Relaxed structures from a DFT study of an N vacancy near the interface of SiO2 on Si3N4

They can include metastable forms and reference structures, such as a clean host or a free molecule. Learned potentials proposed many of the starting structures, and made any amorphous part.

A periodic cell (H11N80O75Si97, charge +1), relaxed in HSE06:
263
Lattice="11.3 0 0 0 11.3 0 0.0291 0.0511 25.4063" pbc="T T T"
O 6.338 10.066 0.135
Si 6.901 8.547 0.241
Si 3.241 9.656 0.297
O 10.551 10.48 0.29
O 9.018 5.833 0.372
N 1.847 6.373 0.359
N 10.762 7.771 0.422
Si 9.659 2.169 0.649
O 5.015 5.863 0.81
N 4.226 8.303 0.802
O 11.108 2.864 0.912
N 1.716 9.167 0.884
Si 1.175 1.936 1.013
Si 6.149 4.74 1.081
N 3.802 11.072 1.08
N 8.342 3.017 1.282
Si 3.507 3.748 1.336
Si 5.535 10.834 1.267
Si 10.041 6.54 1.399
N 6.304 0.958 1.592
O 2.567 2.459 1.654
N 5.122 3.445 1.725
N 9.289 0.772 1.767
N 6.649 7.891 1.831
Si 10.646 11.024 1.839
Si 7.816 1.511 2.049
N 11.233 5.429 2.005
Si 1.574 5.997 1.963
N 0.688 0.79 2.163
N 2.759 4.843 2.41
N 7.133 5.213 2.439
Si 5.056 8.355 2.356
Si 1.344 9.091 2.568
Si 5.563 2.075 2.684
Si 8.058 3.814 2.781
N 11.02 9.673 2.833
N 5.226 9.99 2.797
Si 7.429 6.858 2.947
N 9.185 7.052 2.891
H 10.302 8.963 2.924
Si 3.779 10.952 2.866
N 1.556 7.421 3.071
N 7.112 2.458 3.391
Si 10.992 4.542 3.45
H 3.801 6.683 3.415
N 2.404 10.107 3.504
N 4.33 1.214 3.588
Si 0.649 1.61 3.749
N 0.852 3.325 3.724
N 9.489 3.814 3.748
N 4.412 7.442 3.688
Si 2.455 3.948 3.884
H 9.693 1.852 4.077
N 10.408 1.203 4.368
Si 9.683 6.697 4.53
N 11.178 5.939 4.641
Si 1.405 6.719 4.635
N 6.858 7.362 4.578
N 1.922 1.101 4.812
N 2.376 5.334 4.823
Si 3.415 1.97 4.889
Si 1.869 10.686 5.049
N 8.459 5.556 5.115
Si 5.285 7.256 5.149
H 7.425 2.434 5.181
Si 9.025 4.013 5.453
Si 10.254 0.302 5.747
N 0.309 10.396 5.655
Si 7.817 6.848 5.928
N 9.3 7.775 5.853
N 8.045 2.717 5.95
N 4.778 5.74 6.056
Si 3.104 5.722 6.231
N 2.184 7.419 6.162
N 3.003 10.151 6.252
N 8.904 10.684 6.267
H 5.418 10.865 6.276
H 10.85 4.98 6.364
N 4.036 1.732 6.557
N 5.124 8.335 6.555
N 10.16 4.3 6.656
Si 3.453 8.599 6.838
Si 9.304 9.101 6.886
Si 4.164 11.294 6.891
N 10.722 0.892 7.261
Si 5.768 5.308 7.442
N 6.999 6.566 7.39
Si 0.358 10.693 7.35
Si 7.437 2.516 7.534
N 6.034 3.593 7.612
N 2.181 5.32 7.586
Si 7.975 10.922 7.743
N 7.727 9.173 7.757
N 6.766 0.891 7.862
Si 6.368 8.158 7.873
N 10.774 9.335 7.945
Si 4.603 2.645 8.031
Si 1.795 6.924 7.957
N 1.611 0.28 8.118
N 0.544 3.204 8.302
Si 10.213 3.841 8.261
Si 0.482 1.537 8.399
N 3.181 7.818 8.38
N 8.889 2.757 8.505
N 4.172 10.946 8.613
Si 1.885 4.109 8.728
N 3.236 3.187 8.894
N 4.891 5.609 8.854
N 0.539 7.083 9.064
Si 5.632 0.432 9.177
N 8.838 11.223 9.189
Si 0.19 8.746 9.37
Si 2.566 11.058 9.42
Si 4.32 7.079 9.486
N 5.64 8.195 9.475
Si 9.369 1.516 9.6
N 5.064 1.927 9.636
N 10.184 4.928 9.588
H 5.203 5.008 9.607
N 1.664 9.648 9.884
N 11.054 1.295 9.961
H 9.279 5.048 10.021
N 1.631 4.87 10.247
Si 0.186 5.8 10.271
N 6.415 10.725 10.275
Si 3.56 2.365 10.407
N 2.393 1.072 10.642
Si 8.003 11.247 10.682
Si 5.858 9.212 10.855
N 8.404 1.641 10.987
N 3.837 6.542 11.045
H 8.797 7.153 11.035
N 10.881 8.809 10.955
Si 0.629 0.923 11.374
Si 2.894 5.072 11.391
Si 1.178 9.296 11.499
N 3.657 3.532 11.713
Si 9.95 7.645 11.804
N 11.127 6.343 11.879
O 7.048 8.816 11.911
N 4.46 9.223 11.916
N 8.684 10.82 12.223
Si 3.754 7.69 12.335
N 0.974 10.764 12.29
N 2.028 8.075 12.402
Si 9.061 1.228 12.495
N 10.768 1.651 12.59
O 2.21 5.488 12.811
O 5.587 4.794 12.926
Si 1.132 6.69 12.958
Si 7.437 9.991 13.014
N 6.084 11.109 13.034
Si 4.522 3.584 13.262
N 9.582 8.252 13.348
Si 4.611 10.292 13.33
O 3.276 11.19 13.534
O 5.405 2.29 13.58
H 10.151 9.062 13.567
O 8.028 1.687 13.68
N 4.646 7.102 13.756
Si 1.716 10.818 13.82
Si 6.002 6.011 13.912
O 7.439 6.815 13.885
Si 6.498 1.192 13.965
Si 0.097 1.933 14.139
O 1.177 3.122 14.194
O 0.815 6.964 14.526
Si 8.388 7.994 14.543
O 0.903 0.618 14.633
O 3.586 3.775 14.611
O 1.538 9.486 14.681
N 7.559 9.499 14.66
N 4.846 9.585 14.904
O 10.233 2.197 15.201
O 6.2 5.197 15.306
Si 4.514 7.957 15.256
Si 2.236 3.318 15.422
O 6.372 0.578 15.474
Si 1.531 8.086 15.472
Si 6.276 10.239 15.642
O 3.045 7.671 15.835
O 9.096 7.795 15.972
O 2.425 1.901 16.238
O 5.626 7.418 16.331
O 1.516 4.384 16.458
Si 6.332 5.986 16.709
Si 10.233 2.009 16.802
O 10.503 5.821 16.82
O 0.814 8.291 16.888
O 8.758 1.53 17.178
Si 9.297 6.807 17.233
O 6.163 9.985 17.245
O 0.096 1.004 17.269
O 7.823 6.116 17.326
Si 1.699 0.927 17.374
Si 0.195 4.683 17.397
O 10.55 3.394 17.526
O 1.967 10.604 17.497
O 5.49 5.117 17.732
Si 1.22 9.284 18.117
O 4.72 2.777 18.346
Si 7.99 1.772 18.568
O 7.305 3.241 18.603
Si 5.844 10.767 18.636
O 6.844 0.696 18.738
O 2.289 1.596 18.725
Si 5.827 3.898 18.722
O 9.666 7.52 18.65
O 4.388 0.153 18.764
O 11.093 9.721 18.751
O 0.581 5.092 18.896
Si 3.856 1.644 19.115
O 2.095 8.408 19.194
Si 9.983 8.844 19.543
O 9.067 1.46 19.724
O 8.566 9.566 19.79
O 6.041 9.819 19.94
O 5.741 4.608 20.162
O 3.846 6.557 20.193
Si 0.745 4.956 20.492
Si 2.511 7.458 20.462
O 3.961 2.119 20.651
O 1.848 3.795 20.713
O 1.326 6.423 20.914
Si 7.373 9.818 20.869
O 10.619 8.71 21.04
Si 4.842 5.598 21.062
Si 8.974 0.951 21.256
O 10.669 4.521 21.291
Si 3.149 3.231 21.486
O 7.666 11.296 21.515
O 10.233 11.314 21.645
O 2.888 8.429 21.714
O 8.973 2.372 22.038
O 3.993 4.535 21.951
O 5.805 6.505 21.966
O 7.281 8.675 22.017
Si 10.836 9.902 22.141
Si 10.059 3.513 22.447
O 1.107 10.204 22.406
O 2.686 2.418 22.78
Si 6.832 7.353 22.862
O 11.301 2.636 22.976
Si 2.194 9.15 22.967
O 8.105 6.426 23.273
O 10.125 9.35 23.482
Si 1.428 2.873 23.646
O 9.356 4.278 23.697
O 1.486 4.548 23.751
O 1.318 8.061 23.802
O 3.712 6.471 24.01
O 3.231 9.77 24.062
Si 8.349 5.306 24.429
N 6.144 7.711 24.395
Si 2.584 5.42 24.572
H 9.556 1.755 24.68
O 1.53 1.806 24.866
O 6.943 4.705 25.026
Si 4.738 7.095 25.13
Si 9.991 9.162 25.069
O 3.391 4.165 25.2
Si 1.119 7.891 25.387
O 8.481 8.795 25.394

A periodic cell (H11N80O75Si97, net moment 1 μB), relaxed in HSE06:
263
Lattice="11.3 0 0 0 11.3 0 0.0291 0.0511 25.4063" pbc="T T T"
Si 1.087 7.85 0.009
O 6.336 10.075 0.147
Si 6.9 8.556 0.255
Si 3.239 9.659 0.326
O 10.556 10.487 0.301
O 9.027 5.841 0.377
N 1.845 6.387 0.386
N 10.756 7.779 0.433
Si 9.663 2.169 0.664
O 5.023 5.868 0.81
N 4.233 8.31 0.815
O 11.111 2.871 0.91
N 1.718 9.167 0.916
Si 1.177 1.944 1.026
Si 6.155 4.746 1.093
N 3.803 11.078 1.095
N 8.347 3.02 1.29
Si 5.534 10.839 1.286
Si 3.505 3.761 1.354
Si 10.044 6.545 1.421
N 6.305 0.964 1.603
O 2.571 2.466 1.656
N 5.124 3.453 1.732
N 9.291 0.772 1.776
N 6.659 7.897 1.839
Si 10.655 11.028 1.857
N 11.236 5.44 2.019
Si 1.573 6.026 2.004
Si 7.818 1.516 2.062
N 0.69 0.802 2.176
N 2.756 4.86 2.415
N 7.144 5.219 2.442
Si 5.063 8.353 2.377
Si 1.353 9.08 2.613
Si 5.564 2.083 2.697
Si 8.068 3.822 2.791
N 11.025 9.676 2.846
N 5.226 9.993 2.81
N 9.193 7.055 2.909
Si 3.779 10.963 2.889
Si 7.435 6.864 2.969
H 10.301 8.976 2.964
N 1.57 7.417 3.125
N 7.116 2.468 3.397
H 3.75 6.708 3.406
Si 11.003 4.564 3.477
N 2.403 10.126 3.519
N 4.333 1.228 3.6
N 0.862 3.342 3.732
N 4.416 7.416 3.678
Si 0.661 1.628 3.767
N 9.496 3.824 3.757
Si 2.457 3.99 3.899
H 9.711 1.894 4.093
N 10.413 1.227 4.376
Si 9.714 6.698 4.554
N 6.839 7.358 4.58
N 11.21 5.933 4.661
N 1.932 1.125 4.825
Si 1.456 6.739 4.753
Si 3.427 1.992 4.922
N 2.452 5.359 4.877
N 8.473 5.568 5.125
Si 1.877 10.706 5.074
H 7.423 2.441 5.197
Si 5.254 7.189 5.154
Si 9.026 4.02 5.463
N 0.306 10.434 5.658
Si 10.254 0.323 5.755
N 9.298 7.792 5.844
Si 7.814 6.866 5.921
N 8.049 2.721 5.96
N 4.865 5.663 6.024
N 1.924 7.644 6.172
N 3.034 10.17 6.239
Si 3.307 4.99 6.269
N 8.901 10.699 6.263
H 5.474 10.797 6.321
H 10.863 4.966 6.372
N 5.068 8.283 6.532
N 4.082 1.686 6.556
N 10.165 4.293 6.663
Si 3.369 8.557 6.778
Si 9.294 9.112 6.883
Si 4.21 11.258 6.893
N 10.708 0.901 7.279
Si 5.816 5.304 7.438
N 7.018 6.586 7.395
Si 0.343 10.694 7.356
Si 7.44 2.516 7.547
N 2.172 5.298 7.535
N 6.061 3.591 7.645
N 7.692 9.186 7.728
Si 7.959 10.925 7.732
Si 1.782 6.913 7.799
Si 6.327 8.165 7.84
N 6.767 0.897 7.868
N 10.75 9.346 7.949
Si 4.581 2.678 7.998
N 1.604 0.276 8.119
N 0.533 3.202 8.323
Si 10.209 3.84 8.269
N 3.145 7.797 8.337
Si 0.484 1.538 8.404
N 8.89 2.755 8.517
N 4.176 10.948 8.623
Si 1.874 4.126 8.716
N 4.896 5.61 8.83
N 3.209 3.175 8.892
N 0.553 7.06 9.001
Si 5.624 0.452 9.179
N 8.829 11.213 9.184
Si 0.207 8.71 9.331
Si 4.277 7.08 9.431
N 5.604 8.203 9.448
Si 2.572 11.048 9.406
Si 9.371 1.502 9.59
N 5.055 1.945 9.63
N 10.178 4.938 9.586
H 5.21 5.027 9.596
N 1.67 9.637 9.871
N 11.051 1.281 9.965
H 9.284 5.038 10.042
N 1.625 4.869 10.245
Si 0.196 5.819 10.23
N 6.403 10.732 10.278
Si 3.551 2.361 10.394
N 2.391 1.058 10.647
Si 7.995 11.241 10.671
Si 5.84 9.209 10.824
N 10.887 8.788 10.922
N 8.404 1.631 10.982
N 3.828 6.541 11.017
H 8.79 7.145 11.026
Si 0.634 0.909 11.364
Si 2.889 5.073 11.373
Si 1.174 9.286 11.474
N 3.647 3.529 11.708
Si 9.954 7.635 11.778
N 11.131 6.339 11.859
O 7.028 8.808 11.893
N 4.452 9.22 11.905
N 8.675 10.808 12.215
Si 3.748 7.683 12.307
N 0.958 10.746 12.285
N 2.026 8.076 12.4
Si 9.059 1.214 12.485
N 10.764 1.636 12.589
O 2.217 5.491 12.805
O 5.592 4.783 12.918
Si 1.13 6.686 12.94
Si 7.423 9.981 12.992
N 6.074 11.103 13.032
Si 4.516 3.578 13.245
N 9.584 8.248 13.327
Si 4.6 10.282 13.313
H 10.14 9.07 13.531
O 3.265 11.177 13.531
O 5.4 2.286 13.581
O 8.026 1.675 13.675
N 4.651 7.096 13.736
Si 1.704 10.803 13.807
Si 6.003 6.006 13.894
O 7.446 6.804 13.875
Si 6.493 1.185 13.954
Si 0.095 1.923 14.13
O 1.171 3.117 14.193
O 0.809 6.954 14.515
Si 8.393 7.99 14.521
O 0.907 0.612 14.629
O 3.585 3.771 14.605
N 7.552 9.487 14.644
O 1.523 9.482 14.688
N 4.838 9.579 14.894
O 10.237 2.191 15.201
Si 4.512 7.949 15.234
O 6.201 5.196 15.295
Si 2.236 3.316 15.412
O 6.371 0.571 15.468
Si 1.528 8.074 15.458
Si 6.271 10.231 15.625
O 3.043 7.658 15.815
O 9.101 7.792 15.955
O 2.426 1.901 16.237
O 5.619 7.414 16.322
O 1.517 4.382 16.455
Si 6.33 5.987 16.694
Si 10.239 2.006 16.798
O 10.501 5.818 16.82
O 0.827 8.275 16.889
O 8.764 1.532 17.179
Si 9.296 6.811 17.221
O 6.162 9.983 17.234
O 0.099 1 17.271
O 7.821 6.121 17.317
Si 1.703 0.923 17.368
Si 0.198 4.682 17.393
O 10.556 3.391 17.526
O 1.971 10.6 17.495
O 5.495 5.114 17.722
Si 1.227 9.276 18.112
O 4.722 2.78 18.356
Si 7.994 1.772 18.567
O 7.307 3.241 18.607
O 9.663 7.523 18.641
Si 5.849 10.765 18.625
O 6.849 0.694 18.731
O 2.292 1.591 18.722
Si 5.831 3.903 18.721
O 11.099 9.714 18.747
O 4.395 0.155 18.764
O 0.582 5.093 18.893
Si 3.857 1.643 19.118
O 2.101 8.413 19.201
Si 9.986 8.843 19.541
O 9.069 1.461 19.725
O 8.57 9.567 19.788
O 6.047 9.82 19.932
O 5.748 4.623 20.157
O 3.848 6.565 20.201
Si 0.746 4.958 20.49
Si 2.513 7.464 20.473
O 3.955 2.116 20.656
O 1.853 3.8 20.709
O 1.326 6.426 20.911
Si 7.376 9.818 20.867
O 10.619 8.711 21.04
Si 4.848 5.606 21.067
Si 8.98 0.952 21.258
O 10.671 4.522 21.289
Si 3.149 3.235 21.491
O 7.669 11.298 21.511
O 10.238 11.312 21.641
O 2.883 8.428 21.732
O 4.002 4.535 21.946
O 8.983 2.373 22.039
O 5.81 6.51 21.971
O 7.28 8.676 22.015
Si 10.838 9.9 22.148
O 1.11 10.202 22.408
Si 10.064 3.519 22.454
O 2.685 2.432 22.788
Si 6.833 7.36 22.876
O 11.309 2.65 22.981
Si 2.191 9.151 22.99
O 8.106 6.434 23.281
O 10.128 9.358 23.489
Si 1.432 2.889 23.666
O 9.354 4.288 23.693
O 1.487 4.563 23.765
O 1.31 8.07 23.824
O 3.705 6.481 24.024
O 3.223 9.775 24.083
Si 8.353 5.314 24.443
N 6.141 7.723 24.4
Si 2.577 5.436 24.603
H 9.557 1.759 24.692
O 1.532 1.813 24.875
O 6.948 4.71 25.032
Si 4.737 7.104 25.143
Si 9.992 9.17 25.082
O 3.387 4.175 25.214
O 8.475 8.807 25.38

A periodic cell (H11N80O75Si97, charge -1), relaxed in HSE06:
263
Lattice="11.3 0 0 0 11.3 0 0.0291 0.0511 25.4063" pbc="T T T"
Si 1.086 7.81 0.011
O 6.336 10.032 0.123
Si 6.903 8.516 0.247
Si 3.239 9.609 0.317
O 10.564 10.443 0.277
O 9.019 5.822 0.381
N 1.842 6.348 0.39
N 10.754 7.739 0.423
Si 9.664 2.136 0.646
O 5.023 5.834 0.804
N 4.239 8.268 0.805
O 11.113 2.839 0.873
N 1.722 9.119 0.92
Si 1.176 1.909 1.003
Si 6.158 4.719 1.098
N 3.801 11.031 1.067
N 8.358 2.991 1.286
Si 5.536 10.805 1.258
Si 3.499 3.733 1.36
Si 10.042 6.518 1.431
N 6.313 0.934 1.55
O 2.564 2.435 1.634
N 9.29 0.729 1.741
N 5.123 3.423 1.718
N 6.67 7.857 1.828
Si 10.657 10.984 1.836
Si 7.822 1.48 2.04
N 11.231 5.41 2.019
Si 1.571 5.989 2.014
N 0.68 0.766 2.141
N 2.752 4.825 2.429
N 7.144 5.188 2.45
Si 5.075 8.318 2.367
Si 1.363 9.026 2.624
Si 5.566 2.039 2.652
Si 8.065 3.784 2.793
N 11.033 9.635 2.829
N 5.238 9.961 2.781
N 9.203 7.03 2.918
Si 3.776 10.905 2.858
Si 7.446 6.839 2.982
H 10.302 8.952 2.989
N 1.594 7.364 3.14
N 7.111 2.419 3.374
H 3.779 6.68 3.42
N 4.323 1.174 3.507
Si 10.991 4.544 3.486
N 2.414 10.073 3.522
Si 0.623 1.594 3.734
N 0.839 3.309 3.707
N 4.431 7.407 3.677
N 9.477 3.814 3.768
Si 2.441 3.944 3.909
H 9.686 1.884 4.096
N 10.378 1.192 4.343
Si 9.739 6.7 4.58
N 6.857 7.364 4.575
N 11.229 5.912 4.663
N 1.901 1.075 4.752
Si 3.389 1.922 4.782
Si 1.502 6.673 4.785
N 2.469 5.261 4.947
Si 1.873 10.675 5.081
H 7.394 2.451 5.226
N 8.501 5.58 5.159
Si 5.269 7.214 5.165
Si 9.02 4.013 5.483
N 0.293 10.431 5.658
Si 10.233 0.333 5.761
N 9.311 7.825 5.844
Si 7.831 6.89 5.928
N 8.028 2.728 5.979
N 4.893 5.718 6.012
N 1.958 7.618 6.174
H 10.927 4.886 6.34
N 3.048 10.189 6.258
N 8.869 10.736 6.281
N 4.052 1.672 6.373
Si 3.387 4.943 6.351
H 5.485 10.812 6.392
N 5.087 8.323 6.53
N 10.211 4.238 6.639
Si 3.385 8.567 6.787
Si 9.28 9.152 6.897
Si 4.221 11.309 6.931
N 10.716 0.932 7.258
Si 4.297 3.057 7.416
Si 5.839 5.34 7.431
N 7.04 6.619 7.403
Si 0.335 10.713 7.356
Si 7.388 2.54 7.577
N 6.008 3.605 7.588
N 2.218 5.289 7.593
N 7.687 9.212 7.737
Si 1.817 6.898 7.818
Si 6.332 8.19 7.85
Si 7.907 10.966 7.771
N 6.725 0.96 7.955
N 10.749 9.364 7.953
N 1.591 0.288 8.116
N 0.586 3.207 8.325
Si 10.246 3.835 8.262
N 3.168 7.81 8.344
Si 0.481 1.549 8.411
N 8.88 2.797 8.517
N 4.157 11.149 8.667
Si 1.971 4.066 8.759
N 4.917 5.62 8.827
N 3.336 3.067 8.882
N 0.585 7.078 9.008
N 8.85 11.238 9.171
Si 0.23 8.73 9.326
Si 5.593 0.6 9.364
Si 4.29 7.076 9.443
Si 2.556 11.13 9.434
H 5.131 4.937 9.542
N 5.607 8.198 9.45
Si 9.352 1.535 9.586
N 10.214 4.948 9.563
N 1.681 9.675 9.873
N 11.027 1.312 9.959
H 9.314 5.063 10.004
Si 0.234 5.818 10.213
N 6.466 10.669 10.213
N 1.655 4.85 10.26
N 5.206 1.801 10.383
Si 3.668 2.334 10.479
N 2.328 1.124 10.659
Si 8.009 11.236 10.656
Si 5.863 9.212 10.815
N 10.895 8.806 10.911
N 8.4 1.632 10.981
N 3.819 6.553 11.027
H 8.802 7.154 10.998
Si 0.633 0.956 11.351
Si 2.882 5.084 11.417
Si 1.172 9.324 11.47
N 3.598 3.564 11.77
N 11.146 6.353 11.838
Si 9.965 7.644 11.751
O 7.025 8.798 11.916
N 4.463 9.234 11.896
N 8.686 10.813 12.214
Si 3.748 7.707 12.302
N 0.929 10.776 12.285
N 2.026 8.118 12.411
Si 9.056 1.226 12.476
N 10.756 1.673 12.588
O 2.211 5.542 12.837
O 5.608 4.787 12.927
Si 1.121 6.729 12.936
Si 7.424 9.995 12.981
N 6.08 11.115 13.034
Si 4.517 3.591 13.252
N 9.598 8.247 13.307
Si 4.603 10.301 13.294
H 10.124 9.095 13.485
O 3.258 11.178 13.527
O 8.029 1.688 13.674
O 5.391 2.312 13.666
N 4.657 7.111 13.735
Si 1.691 10.829 13.793
Si 6.494 1.203 13.948
Si 6.006 6.017 13.889
O 7.456 6.804 13.877
Si 0.092 1.954 14.12
O 1.158 3.157 14.208
O 0.781 6.991 14.511
Si 8.405 7.999 14.498
O 0.918 0.654 14.621
O 3.586 3.809 14.628
N 7.566 9.492 14.636
O 1.488 9.526 14.704
N 4.844 9.596 14.887
O 10.238 2.209 15.206
Si 4.508 7.969 15.224
O 6.198 5.22 15.301
Si 2.239 3.341 15.412
Si 1.513 8.105 15.445
O 6.395 0.576 15.467
Si 6.285 10.24 15.604
O 3.03 7.691 15.794
O 9.111 7.794 15.939
O 2.428 1.921 16.239
O 5.59 7.429 16.34
O 1.516 4.392 16.475
Si 6.317 6.009 16.694
Si 10.245 2.005 16.796
O 10.483 5.805 16.818
O 0.824 8.28 16.889
O 8.775 1.519 17.185
Si 9.29 6.818 17.204
O 6.182 9.986 17.222
O 0.104 0.997 17.269
O 7.808 6.15 17.324
Si 1.709 0.928 17.353
Si 0.189 4.681 17.395
O 10.558 3.382 17.543
O 1.978 10.603 17.495
O 5.501 5.118 17.728
Si 1.23 9.28 18.105
O 4.735 2.771 18.341
Si 8.002 1.764 18.568
O 7.319 3.235 18.605
O 9.67 7.528 18.625
Si 5.86 10.757 18.61
O 6.855 0.691 18.744
O 2.301 1.585 18.715
Si 5.84 3.897 18.709
O 4.405 0.147 18.754
O 11.107 9.722 18.75
O 0.561 5.102 18.898
Si 3.867 1.636 19.101
O 2.098 8.407 19.2
Si 9.992 8.84 19.528
O 9.072 1.449 19.732
O 8.576 9.564 19.786
O 6.052 9.808 19.921
O 5.749 4.602 20.153
O 3.846 6.55 20.187
Si 0.739 4.948 20.488
Si 2.511 7.449 20.462
O 3.962 2.111 20.639
O 1.846 3.787 20.695
O 1.328 6.412 20.914
Si 7.376 9.801 20.86
O 10.621 8.692 21.027
Si 4.846 5.59 21.053
Si 8.98 0.933 21.261
O 10.668 4.509 21.293
Si 3.145 3.222 21.473
O 7.669 11.279 21.515
O 10.236 11.29 21.647
O 2.884 8.404 21.727
O 3.993 4.524 21.933
O 8.981 2.354 22.044
O 5.809 6.492 21.957
O 7.281 8.652 22.003
Si 10.836 9.873 22.142
O 1.107 10.17 22.409
Si 10.064 3.5 22.456
O 2.685 2.412 22.767
Si 6.835 7.334 22.866
O 11.312 2.625 22.968
Si 2.186 9.113 22.988
O 8.106 6.402 23.271
O 10.124 9.314 23.474
Si 1.435 2.861 23.653
O 9.36 4.268 23.697
O 1.489 4.534 23.757
O 1.308 8.031 23.823
O 3.702 6.447 24.02
O 3.222 9.732 24.076
Si 8.354 5.292 24.446
N 6.143 7.684 24.39
Si 2.574 5.405 24.605
H 9.543 1.737 24.671
O 1.54 1.776 24.851
O 6.95 4.682 25.032
Si 4.739 7.066 25.136
Si 9.993 9.127 25.069
O 3.382 4.147 25.217
O 8.475 8.771 25.359
